Relaxed surfaces of LiB2NC5 (Pnma)

Miller indices refer to the conventional cell with roughly a = 8.8 Å, b = 2.5 Å, c = 14.2 Å. A slab's termination, or an adsorbate's site, needn't be the most stable one. Unless it was free, the lattice is the bulk crystal's, which may come from another functional.

A (001) slab (8 B, 20 C, 4 Li and 4 N atoms), relaxed in r2SCAN:
36
Lattice="2.5326 0 0 0 8.7844 0 0 0 25.1255" pbc="T T F"
B 0.633 7.702 7.03
C 0.633 0.453 7.127
C 1.899 1.166 7.13
C 1.899 2.588 7.15
C 0.633 3.309 7.145
B 1.899 5.514 7.11
N 1.899 6.987 7.077
C 0.633 4.735 7.167
Li 1.899 4.108 8.988
Li 1.899 8.503 8.976
C 0.633 0.341 10.798
C 0.633 4.844 10.837
C 1.899 5.557 10.835
C 1.899 6.979 10.817
C 0.633 7.701 10.822
B 1.899 1.121 10.857
N 1.899 2.593 10.888
B 0.633 3.309 10.938
B 1.899 5.476 14.188
N 0.633 6.191 14.238
C 1.899 1.084 14.304
C 0.633 1.805 14.308
C 0.633 3.227 14.291
C 1.899 3.94 14.288
B 0.633 7.663 14.269
C 1.899 8.443 14.328
Li 0.633 0.281 16.149
Li 0.633 4.677 16.137
N 0.633 1.798 18.048
B 0.633 3.27 18.015
C 1.899 4.05 17.958
C 1.899 5.476 17.98
C 0.633 6.197 17.976
C 0.633 7.619 17.995
C 1.899 8.332 17.998
B 1.899 1.082 18.096
